Relaxed surfaces of AsHf7O16 (P1)

Miller indices refer to the conventional cell with roughly a = 14.2 Å, b = 7.3 Å, c = 7.3 Å, alpha = 58.7°, beta = 60.9°, gamma = 60.7°. A slab's termination, or an adsorbate's site, needn't be the most stable one. Unless it was free, the lattice is the bulk crystal's, which may come from another functional.

A (100) slab (2 As, 14 Hf and 32 O atoms), relaxed in r2SCAN with the first 21 atoms held:
48
Lattice="7.054 0 0 -3.4447 6.4382 0 0 0 26.1113" pbc="T T F"
O 2.648 4.32 10.92
Hf 6.231 0.282 11.322
Hf 4.509 3.56 11.409
Hf 1.025 3.178 11.496
O -0.657 4.337 11.576
Hf 2.587 0.041 11.687
O -2.746 5.708 12.256
O 1.134 6.272 12.33
O 2.655 1.99 12.535
O -0.391 1.929 12.582
O 4.464 3.396 13.514
O 1.684 3.912 13.504
O -0.896 6.148 13.748
As 2.733 2.584 14.318
Hf 0.894 5.585 14.386
Hf -1.003 2.132 14.498
Hf -2.544 5.306 14.466
O 6.275 0.027 14.577
O 4.064 1.4 14.913
O 1.288 1.913 15.097
O -0.673 4.055 15.108
O 1.426 5.661 7.591
O -2.001 6.291 7.579
O -0.872 1.989 7.706
O 2.871 2.383 8.123
Hf 4.603 1.054 8.446
As -1.044 5.017 8.36
Hf 0.846 1.502 8.532
Hf 2.518 4.416 8.724
O 6.331 0.035 9.366
O 0.864 3.479 9.413
O 4.618 4.399 9.41
O -0.315 6.228 9.616
O 4.829 1.809 10.463
O 1.123 1.277 10.61
O 3.196 3.842 15.564
O 1.111 5.456 16.399
O -2.001 5.886 16.366
O -0.928 1.954 16.643
Hf 0.903 1.218 17.22
Hf -0.719 4.371 17.34
O 2.882 1.894 17.497
Hf 2.804 4.082 17.546
Hf 4.546 0.637 17.557
O 0.926 3.272 17.982
O 2.969 6.286 18.134
O 4.632 3.804 18.203
O -0.141 5.877 18.529

A (100) slab (2 As, 14 Hf and 32 O atoms), relaxed in r2SCAN with the first 20 atoms held:
48
Lattice="7.054 0 0 -3.4447 6.4382 0 0 0 26.0659" pbc="T T F"
O -0.949 2.199 10.857
Hf 4.512 1.112 11.479
Hf 0.885 1.592 11.5
O 2.875 2.303 11.532
As -0.949 4.926 11.538
Hf 2.598 4.445 11.644
O 6.28 0.035 12.294
O 0.866 3.525 12.388
O 4.626 4.486 12.501
O -0.264 6.22 12.667
O 4.888 1.824 13.487
O 1.111 1.274 13.602
O 2.648 4.32 13.927
Hf 6.231 0.282 14.328
Hf 4.509 3.56 14.416
Hf 1.025 3.178 14.503
O -0.657 4.337 14.583
Hf 2.587 0.041 14.694
O -2.746 5.708 15.263
O 1.134 6.272 15.337
O 1.827 4.295 7.587
O 4.624 3.507 7.654
O 2.586 0.372 7.806
O 6.471 0.409 8.219
Hf 2.802 2.778 8.434
Hf -2.346 5.512 8.538
Hf 0.922 5.852 8.496
Hf -0.928 2.411 8.819
O -0.554 4.484 8.914
O 4.306 1.5 9.335
O 1.099 2.319 9.474
O 3.456 4.244 9.8
O 1.274 5.687 10.502
O -1.918 6.255 10.526
O -0.356 1.839 15.535
O 2.718 2.157 15.634
O 4.855 3.459 16.435
O 0.848 3.811 16.529
O -0.841 6.22 16.778
Hf 1.019 5.627 17.333
As 2.793 2.329 17.446
Hf -0.616 2.43 17.433
Hf -2.453 5.19 17.431
O 6.323 0.064 17.669
O 4.185 1.464 17.968
O 2.91 3.943 18.025
O 1.338 1.743 18.094
O -0.902 4.253 18.464

A (211) slab (4 As, 28 Hf and 64 O atoms), relaxed in r2SCAN with the first 41 atoms held:
96
Lattice="7.054 0 0 0.0634 12.7768 0 0 0 26.2395" pbc="T T F"
O 0.929 7.067 10.87
O 4.128 1.141 10.96
Hf 1.088 4.975 11.336
Hf 2.661 8.099 11.446
Hf 4.66 11.3 11.355
O 1.351 1.162 11.504
Hf 6.115 1.799 11.484
Hf 1.015 11.592 11.611
Hf 4.572 5.197 11.658
As 2.796 2.135 11.837
O 4.69 7.319 11.804
As 6.169 8.377 11.853
O 2.712 5.935 12.181
O 1.29 9.627 12.198
O 6.214 12.522 12.213
O 4.527 3.183 12.291
O 6.46 5.332 12.442
O 3.014 11.785 12.394
O 5.202 9.774 12.726
O 1.747 3.384 12.765
O 3.271 1.455 13.474
O 6.445 1.95 13.496
O 6.854 7.812 13.475
O 2.899 8.252 13.571
O 0.931 11.675 13.854
O 4.371 5.212 13.967
Hf 1.131 9.41 14.266
Hf 4.573 3.012 14.417
Hf 6.384 0.101 14.533
O 1.197 5.354 14.518
Hf 6.26 6.027 14.47
Hf 2.816 12.433 14.496
Hf 0.958 3.19 14.647
Hf 2.85 6.457 14.558
O 4.781 11.736 14.577
Hf 4.558 9.569 14.719
O 6.222 3.992 14.932
O 2.724 10.392 15.043
O 4.784 7.5 15.208
O 1.055 1.232 15.259
O 6.548 9.804 15.391
O 3.42 5.388 7.496
O 0.84 3.131 7.643
O 6.964 11.764 7.552
O 2.94 12.313 7.581
O 6.454 5.946 7.687
O 4.481 9.455 7.706
O 4.696 2.865 8.185
Hf 4.546 6.817 8.34
O 1.202 9.263 8.26
Hf 0.978 0.356 8.43
Hf 2.629 3.759 8.451
Hf 6.38 4.053 8.531
Hf 6.279 10.147 8.546
Hf 2.962 10.439 8.537
Hf 4.262 0.825 8.74
O 2.512 1.701 8.842
Hf 0.835 7.191 8.818
O 6.119 8.067 9.076
O 1.227 5.135 9.268
O 4.614 11.643 9.316
O 2.922 7.448 9.35
O 6.341 0.996 9.462
O 4.953 5.383 9.709
O 1.739 11.829 9.743
O 6.727 3.498 10.515
O 3.451 9.754 10.491
O 6.561 10.627 10.455
O 2.756 3.582 10.576
O 2.961 3.483 15.427
O 4.962 1.415 15.606
O 1.522 7.855 15.633
O 6.794 12.352 16.478
O 3.198 5.917 16.591
O 6.419 6.214 16.578
O 2.824 12.474 16.61
O 0.968 3.243 16.807
O 4.467 9.561 16.796
Hf 1.122 1.081 17.398
Hf 2.677 4.045 17.357
Hf 4.562 7.537 17.427
Hf 6.187 10.522 17.381
Hf 4.83 0.928 17.608
O 5.145 3.857 17.567
Hf 1.122 7.8 17.57
O 1.193 9.971 17.55
As 6.241 5.09 17.935
O 3.061 2.088 17.983
O 6.334 8.501 18.126
As 2.534 11.133 18.076
O 6.498 1.56 18.313
O 5.058 11.882 18.34
O 0.859 5.295 18.404
O 2.864 7.876 18.404
O 1.461 12.33 18.742
O 5.253 6.127 18.848

A (011) slab (4 As, 28 Hf and 64 O atoms), relaxed in r2SCAN with the first 32 atoms held:
96
Lattice="7.054 0 0 -0.1014 14.367 0 0 0 25.6019" pbc="T T F"
Hf 6.261 2.457 11.207
Hf 6.159 9.652 11.179
Hf 2.56 13.318 11.223
Hf 2.569 6.152 11.317
Hf 2.838 2.674 11.598
Hf 2.749 9.818 11.584
As 6.068 13.134 11.68
As 6.304 6.045 11.792
O 3.444 0.638 12.091
O 6.779 4.305 12.136
O 6.752 11.471 12.11
O 3.18 7.848 12.232
O 6.226 7.852 12.308
O 2.797 11.636 12.53
O 2.899 4.563 12.559
O 6.531 1.172 12.789
O 4.682 9.857 12.813
O 4.563 2.698 12.942
O 0.981 6.25 12.916
O 1.189 13.541 12.911
O 5.255 5.967 13.347
O 1.406 9.642 13.332
O 5.101 13.183 13.327
O 1.673 2.498 13.377
Hf 4.66 0.804 13.834
Hf 4.596 8.038 13.876
Hf 1.029 11.7 13.878
Hf 1.027 4.386 13.955
Hf 1.015 0.753 14.219
Hf 4.466 4.294 14.23
Hf 1.026 7.894 14.24
Hf 4.456 11.412 14.262
O 4.238 9.982 7.737
O 0.943 12.718 7.698
O 1.182 1.978 7.834
O 4.247 2.875 7.785
O 1.227 9.161 7.82
O 0.98 5.591 7.878
O 4.654 6.284 7.951
O 4.713 13.507 7.967
Hf 4.345 8.204 8.646
Hf 0.926 0.103 8.681
Hf 4.482 1.064 8.657
Hf 1.144 3.743 8.712
Hf 0.845 7.399 8.717
Hf 1.049 10.965 8.675
Hf 4.511 11.695 8.787
Hf 4.588 4.54 8.863
O 6.382 3.87 9.444
O 6.161 8.173 9.431
O 6.276 10.993 9.442
O 2.821 0.292 9.48
O 6.258 0.938 9.582
O 2.689 7.37 9.586
O 2.68 11.489 9.759
O 2.745 4.477 9.886
O 4.408 2.476 10.342
O 4.294 9.499 10.341
O 0.81 13.249 10.297
O 1.163 2.46 10.57
O 0.562 6.261 10.576
O 1.07 9.534 10.569
O 4.598 12.616 10.749
O 4.878 5.818 10.798
O 2.923 7.247 14.787
O 2.983 0.388 14.891
O 6.409 3.854 14.919
O 6.382 10.921 14.866
O 6.257 8.017 15
O 2.665 4.456 15.067
O 2.658 11.705 15.147
O 6.224 1.026 15.17
O 0.709 13.326 15.433
O 0.861 6.068 15.739
O 4.225 9.481 15.662
O 4.292 2.677 15.886
O 4.663 5.681 15.966
O 1.326 2.269 16.086
O 1.307 9.145 16.073
O 4.698 12.843 16.202
Hf 2.771 5.912 16.524
Hf 2.771 13.42 16.471
Hf 6.324 9.516 16.614
Hf 6.351 2.335 16.754
As 2.854 2.517 16.882
Hf 6.324 5.948 16.93
As 2.833 9.344 17.017
Hf 6.651 13.103 17.142
O 2.962 7.659 17.489
O 3.115 1.046 17.622
O 2.742 4.038 17.651
O 6.449 4.149 17.721
O 6.233 7.779 17.682
O 6.344 11.12 17.666
O 6.418 0.659 17.77
O 1.483 12.925 17.832

A (010) slab (4 As, 28 Hf and 64 O atoms), relaxed in r2SCAN with the first 41 atoms held:
96
Lattice="7.3018 0 0 -0.195 12.4866 0 0 0 26.3192" pbc="T T F"
O 1.13 8.537 11.042
Hf 3.194 3.5 11.282
Hf 6.668 9.809 11.265
Hf 6.72 3.513 11.423
Hf 2.826 9.689 11.426
O 3.276 11.804 11.431
Hf 1.425 6.55 11.537
Hf 1.478 0.26 11.6
Hf 5.181 0.352 11.599
O 6.935 5.567 11.637
Hf 5.003 6.475 11.641
O 7.17 1.419 12.127
O 4.734 4.455 12.228
O 3.327 7.56 12.173
O 1.042 10.792 12.169
O 2.726 1.82 12.304
O 6.09 8.204 12.406
O 5.747 11.19 12.713
O 1.921 4.67 12.913
O 6.685 3.412 13.406
O 3.033 9.7 13.443
O 4.976 1.148 13.476
O 1.186 7.328 13.532
O 5.155 6.374 13.819
O 1.44 0.253 13.891
Hf 6.958 1.515 14.233
Hf 3.212 7.771 14.291
Hf 3.16 1.365 14.39
Hf 6.702 7.674 14.377
Hf 5.344 4.43 14.452
O 7.067 9.757 14.542
Hf 1.632 10.728 14.504
As 5.437 10.75 14.451
O 3.496 3.563 14.64
As 1.83 4.43 14.669
O 1.343 2.627 14.896
O 0.159 5.188 15.066
O 3.346 11.851 15.075
O 2.723 5.927 15.243
O 6.255 12.203 15.25
O 4.876 8.305 15.374
O 2.618 1.373 7.362
O 6.148 7.667 7.404
O 1.28 4.436 7.721
O 4.557 5.405 7.665
O 0.791 11.648 7.66
O 4.716 10.701 7.75
Hf 6.379 5.926 8.339
Hf 2.657 12.139 8.294
O 3.131 7.762 8.39
O 6.914 1.566 8.515
Hf 1.506 2.549 8.507
Hf 2.815 5.488 8.547
Hf 5.014 8.817 8.543
Hf 6.334 11.762 8.527
As 1.547 8.624 8.564
As 5.295 2.394 8.793
O 4.736 0.402 9.167
O 3.261 3.483 9.221
O 6.744 9.778 9.223
O 1.003 6.614 9.295
O 2.355 10.079 9.316
O 6.181 4.008 9.359
O 1.947 0.74 9.73
O 5.482 7.003 9.772
O 1.201 3.285 10.555
O 3.074 5.613 10.615
O 4.661 9.494 10.589
O 6.612 11.932 10.57
O 5.058 2.308 10.746
O 5.722 2.597 15.571
O 2.126 8.936 15.619
O 5.223 5.269 16.345
O 3.232 1.495 16.422
O -0.078 7.608 16.354
O 1.249 11.408 16.415
O 5.163 10.459 16.471
O 1.845 4.248 16.687
O 0.078 1.19 17.052
Hf 6.67 11.633 17.237
Hf 3.399 5.471 17.31
Hf 7.191 5.501 17.295
Hf 5.585 8.356 17.366
Hf 3.091 11.929 17.425
Hf 1.665 2.271 17.478
Hf 5.431 2.35 17.493
Hf 1.771 8.533 17.541
O 3.656 7.585 17.562
O 5.187 0.287 17.967
O 1.571 6.445 18.047
O 3.929 3.607 18.117
O 7.007 3.551 18.054
O 7.072 9.703 18.06
O 2.798 10.113 18.22
O 6.044 6.703 18.41
O 2.263 0.691 18.58

A (010) slab (4 As, 28 Hf and 64 O atoms), relaxed in r2SCAN with the first 41 atoms held:
96
Lattice="7.3018 0 0 -0.195 12.4866 0 0 0 26.3192" pbc="T T F"
O 1.13 8.537 11.042
Hf 3.194 3.5 11.282
Hf 6.668 9.809 11.265
Hf 6.72 3.513 11.423
Hf 2.826 9.689 11.426
O 3.276 11.804 11.431
Hf 1.425 6.55 11.537
Hf 1.478 0.26 11.6
Hf 5.181 0.352 11.599
O 6.935 5.567 11.637
Hf 5.003 6.475 11.641
O 7.17 1.419 12.127
O 4.734 4.455 12.228
O 3.327 7.56 12.173
O 1.042 10.792 12.169
O 2.726 1.82 12.304
O 6.09 8.204 12.406
O 5.747 11.19 12.713
O 1.921 4.67 12.913
O 6.685 3.412 13.406
O 3.033 9.7 13.443
O 4.976 1.148 13.476
O 1.186 7.328 13.532
O 5.155 6.374 13.819
O 1.44 0.253 13.891
Hf 6.958 1.515 14.233
Hf 3.212 7.771 14.291
Hf 3.16 1.365 14.39
Hf 6.702 7.674 14.377
Hf 5.344 4.43 14.452
O 7.067 9.757 14.542
Hf 1.632 10.728 14.504
As 5.437 10.75 14.451
O 3.496 3.563 14.64
As 1.83 4.43 14.669
O 1.343 2.627 14.896
O 0.159 5.188 15.066
O 3.346 11.851 15.075
O 2.723 5.927 15.243
O 6.255 12.203 15.25
O 4.876 8.305 15.374
O 2.611 1.368 7.351
O 6.132 7.674 7.401
O 0.784 11.648 7.644
O 1.292 4.43 7.718
O 4.553 5.4 7.654
O 4.695 10.716 7.76
Hf 6.367 5.936 8.333
Hf 2.648 12.131 8.281
O 3.126 7.756 8.378
O 6.907 1.574 8.502
Hf 1.506 2.544 8.5
Hf 2.816 5.49 8.541
Hf 5.001 8.826 8.546
Hf 6.333 11.766 8.519
As 1.541 8.619 8.551
As 5.287 2.39 8.809
O 4.73 0.438 9.134
O 3.276 3.465 9.214
O 6.739 9.781 9.214
O 0.998 6.622 9.28
O 2.351 10.072 9.305
O 6.173 4.008 9.353
O 1.942 0.732 9.721
O 5.472 7.003 9.767
O 1.203 3.289 10.543
O 3.069 5.607 10.606
O 4.659 9.491 10.583
O 6.603 11.938 10.552
O 5.062 2.308 10.742
O 5.734 2.598 15.57
O 2.125 8.931 15.619
O -0.088 7.603 16.349
O 3.253 1.495 16.412
O 5.218 5.257 16.351
O 1.261 11.405 16.412
O 5.127 10.484 16.594
O 1.838 4.248 16.684
O 0.104 1.198 17.067
Hf 3.39 5.47 17.311
Hf 7.187 5.497 17.297
Hf 6.69 11.641 17.251
Hf 5.58 8.372 17.362
Hf 3.142 11.895 17.4
Hf 1.714 2.257 17.495
Hf 5.443 2.358 17.5
Hf 1.752 8.539 17.545
O 3.663 7.575 17.563
O 5.21 0.313 17.98
O 1.566 6.448 18.047
O 7.128 9.683 18.046
O 3.902 3.591 18.117
O 6.994 3.567 18.072
O 2.796 10.105 18.226
O 6.047 6.711 18.414
O 2.311 0.671 18.568
